Relaxed structures: I41/amd CaCrO4(100) on I41/amd YVO4(100)

1 cell of CaCrO4(100) on 1 of YVO4(100), with [001] along [001]; the film is strained by +0.4% and −1.6% in the plane and +0.5% along its normal. The learned potential PET-MAD placed the film on the substrate, for up to three pairs of terminations. DFT then relaxed up to 6 Å on each side of the interface, with the rest of the substrate held and the rest of the film rigid, and the same atoms of each slab alone.

The interface (10 Ca, 10 Cr, 88 O, 12 V and 12 Y atoms), relaxed in r2SCAN+rVV10:
132
Lattice="6.2837 0 0 0 7.1039 0 0 0 51.84" pbc="T T F"
O 5.881 0.001 6.772
O 5.119 3.547 6.771
O 3.581 1.297 7.906
O 1.136 2.249 7.905
O 1.136 4.851 7.9
O 3.584 5.801 7.903
V 6.276 3.55 7.957
V 4.726 7.101 7.96
Y 3.182 3.549 8.097
Y 1.534 7.101 8.096
O 5.217 3.552 9.335
O 5.785 7.098 9.337
O 2.678 3.553 10.273
O 2.038 7.1 10.274
V 3.14 0 11.585
O 4.229 1.308 11.588
O 0.488 2.243 11.588
V 1.575 3.552 11.584
Y 4.727 3.552 11.559
O 0.484 4.859 11.589
O 4.228 5.795 11.593
Y 6.272 7.103 11.562
O 2.048 0 12.89
O 2.665 3.552 12.89
O 5.807 0 13.815
O 5.189 3.552 13.815
Y 1.571 0 15.128
V 4.713 0 15.128
O 3.619 1.313 15.128
O 1.094 2.239 15.128
V 0 3.552 15.128
Y 3.142 3.552 15.128
O 1.094 4.865 15.128
O 3.619 5.79 15.128
O 5.807 0 16.442
O 5.189 3.552 16.442
O 2.048 0 17.367
O 2.665 3.552 17.367
Y 0 0 18.68
V 3.142 0 18.68
O 4.236 1.313 18.68
O 0.477 2.239 18.68
V 1.571 3.552 18.68
Y 4.713 3.552 18.68
O 0.477 4.865 18.68
O 4.236 5.79 18.68
O 2.048 0 19.994
O 2.665 3.552 19.994
O 5.807 0 20.919
O 5.189 3.552 20.919
Y 1.573 0.001 22.237
V 4.714 0.001 22.229
O 3.624 1.312 22.227
O 1.088 2.242 22.229
Y 3.139 3.553 22.237
V 6.282 3.553 22.229
O 1.088 4.864 22.227
O 3.624 5.794 22.228
O 5.805 0.002 23.541
O 5.191 3.554 23.541
O 2.051 0.004 24.47
O 2.66 3.557 24.47
Y -0.001 0.005 25.771
V 3.133 0.005 25.794
O 4.234 1.317 25.798
O 0.477 2.246 25.799
V 1.578 3.557 25.794
Y 4.712 3.557 25.771
O 0.477 4.869 25.799
O 4.234 5.798 25.801
O 2.03 0.007 27.079
O 2.681 3.558 27.079
O 5.706 0.013 28.05
O 5.289 3.562 28.05
Ca 1.583 0.014 29.345
Ca 3.127 3.566 29.345
Cr 4.717 0.014 29.366
O 3.718 1.306 29.371
O 0.993 2.273 29.375
Cr 6.277 3.565 29.367
O 0.991 4.858 29.369
O 3.718 5.825 29.373
O 5.719 0.015 30.657
O 5.274 3.568 30.657
O 2.141 0.024 31.651
O 2.568 3.576 31.651
Cr 3.125 0.024 32.959
Ca 6.27 0.025 32.957
O 4.131 1.318 32.964
O 0.578 2.284 32.966
Cr 1.584 3.578 32.959
Ca 4.723 3.577 32.957
O 0.575 4.869 32.96
O 4.134 5.836 32.962
O 2.113 0.021 34.248
O 2.596 3.582 34.248
O 5.737 0.028 35.247
O 5.255 3.579 35.247
Ca 1.576 0.026 36.561
Cr 4.732 0.028 36.561
O 3.671 1.274 36.557
O 1.036 2.33 36.554
Ca 3.133 3.578 36.561
Cr 6.261 3.577 36.561
O 1.031 4.828 36.569
O 3.679 5.881 36.565
O 5.738 0.031 37.875
O 5.255 3.573 37.875
O 2.113 0.027 38.874
O 2.595 3.58 38.874
O 4.125 5.836 40.148
Cr 3.12 0.023 40.162
Ca 6.253 0.025 40.186
O 4.12 1.319 40.162
O 0.593 2.283 40.162
Cr 1.591 3.579 40.163
Ca 4.742 3.577 40.188
O 0.585 4.869 40.156
O 2.128 0.016 41.467
O 2.586 3.585 41.468
O 5.656 0.011 42.479
O 5.338 3.574 42.48
Ca 1.528 0.016 43.696
Ca 3.182 3.567 43.696
Cr 4.693 0.015 43.821
Cr 0.018 3.568 43.822
O 3.663 1.305 43.868
O 1.048 2.276 43.863
O 1.044 4.861 43.881
O 3.668 5.825 43.878
O 5.723 0.021 45.053
O 5.272 3.561 45.052

The strained slab of I41/amd CaCrO4(100) alone (10 Ca, 10 Cr and 40 O atoms), relaxed in r2SCAN+rVV10:
60
Lattice="6.2837 0 0 0 7.1039 0 0 0 30.24" pbc="T T F"
O 5.717 0.022 6.63
O 5.275 3.566 6.63
O 3.659 1.311 7.821
O 1.048 2.279 7.823
O 1.048 4.863 7.813
O 3.66 5.831 7.816
Cr 4.691 0.019 7.864
Cr 0.017 3.571 7.863
Ca 1.523 0.019 7.979
Ca 3.184 3.571 7.979
O 5.657 0.018 9.203
O 5.334 3.575 9.203
O 2.125 0.025 10.215
O 2.583 3.582 10.215
Cr 3.119 0.028 11.519
Ca 6.252 0.029 11.492
O 4.122 1.323 11.526
O 0.586 2.287 11.528
Cr 1.588 3.582 11.519
Ca 4.738 3.581 11.492
O 0.581 4.874 11.524
O 4.125 5.839 11.528
O 2.112 0.026 12.808
O 2.594 3.587 12.807
O 5.736 0.033 13.806
O 5.254 3.584 13.806
Ca 1.574 0.031 15.12
Cr 4.73 0.033 15.12
O 3.67 1.279 15.116
O 1.035 2.335 15.113
Ca 3.132 3.583 15.12
Cr 6.259 3.582 15.12
O 1.03 4.833 15.128
O 3.677 5.886 15.124
O 5.736 0.035 16.434
O 5.254 3.578 16.434
O 2.112 0.032 17.433
O 2.594 3.585 17.433
Cr 3.119 0.028 18.721
Ca 6.252 0.03 18.745
O 4.119 1.324 18.721
O 0.591 2.288 18.721
Cr 1.59 3.584 18.723
Ca 4.74 3.582 18.747
O 0.583 4.874 18.715
O 4.124 5.841 18.707
O 2.127 0.021 20.026
O 2.584 3.59 20.027
O 5.654 0.015 21.038
O 5.337 3.579 21.039
Ca 1.526 0.021 22.255
Ca 3.18 3.572 22.255
Cr 4.692 0.02 22.381
O 3.661 1.31 22.427
O 1.047 2.281 22.422
Cr 0.017 3.573 22.381
O 1.043 4.865 22.44
O 3.667 5.83 22.437
O 5.722 0.026 23.612
O 5.271 3.565 23.611
